Relaxed structures: PtAgF6

In PtAgF6 at 4 GPa, every Ag atom was replaced by Cu or Au. Each began in the structure of PtAgF6, and the atoms and the lattice relaxed at 4 GPa within its symmetry.

PtAgF6 (R-3), at 4 GPa, relaxed in PBEsol (Quantum ESPRESSO):
{"group": "R-3", "cell": {"a": 4.938, "c": 14.352}, "sites": [["Ag", "3a", 0, 0, 0], ["F", "18f", 0.0003, 0.6282, 0.9114], ["Pt", "3b", 0, 0, 0.5]]}

PtAgF6 (R-3), at 4 GPa, relaxed in vdW-DF3-opt1 (Quantum ESPRESSO):
{"group": "R-3", "cell": {"a": 4.924, "c": 14.214}, "sites": [["Ag", "3a", 0, 0, 0], ["F", "18f", 0.0065, 0.3791, 0.9119], ["Pt", "3b", 0, 0, 0.5]]}

PtCuF6 (R-3), at 4 GPa, spin-polarized, relaxed in r2SCAN (VASP) (doubtful):
{"group": "R-3", "cell": {"a": 4.775, "c": 13.729}, "sites": [["Cu", "3a", 0, 0, 0], ["F", "18f", 0.0001, 0.3362, 0.9164], ["Pt", "3b", 0, 0, 0.5]]}

PtCuF6 (R-3), at 4 GPa, spin-polarized, relaxed in PBEsol (Quantum ESPRESSO):
{"group": "R-3", "cell": {"a": 4.783, "c": 13.692}, "sites": [["Cu", "3a", 0, 0, 0], ["F", "18f", 0.0018, 0.6632, 0.084], ["Pt", "3b", 0, 0, 0.5]]}

PtAuF6 (R-3), at 4 GPa, relaxed in r2SCAN (VASP) (doubtful):
{"group": "R-3", "cell": {"a": 4.947, "c": 14.48}, "sites": [["Au", "3a", 0, 0, 0], ["F", "18f", 0.0049, 0.6286, 0.9116], ["Pt", "3b", 0, 0, 0.5]]}

PtAuF6 (R-3), at 4 GPa, relaxed in PBEsol (Quantum ESPRESSO):
{"group": "R-3", "cell": {"a": 4.94, "c": 14.532}, "sites": [["Au", "3a", 0, 0, 0], ["F", "18f", 0.0021, 0.3728, 0.9113], ["Pt", "3b", 0, 0, 0.5]]}

PtAuF6 (R-3), at 4 GPa, relaxed in vdW-DF3-opt1 (Quantum ESPRESSO):
{"group": "R-3", "cell": {"a": 4.941, "c": 14.333}, "sites": [["Au", "3a", 0, 0, 0], ["F", "18f", 0.0082, 0.6268, 0.9119], ["Pt", "3b", 0, 0, 0.5]]}
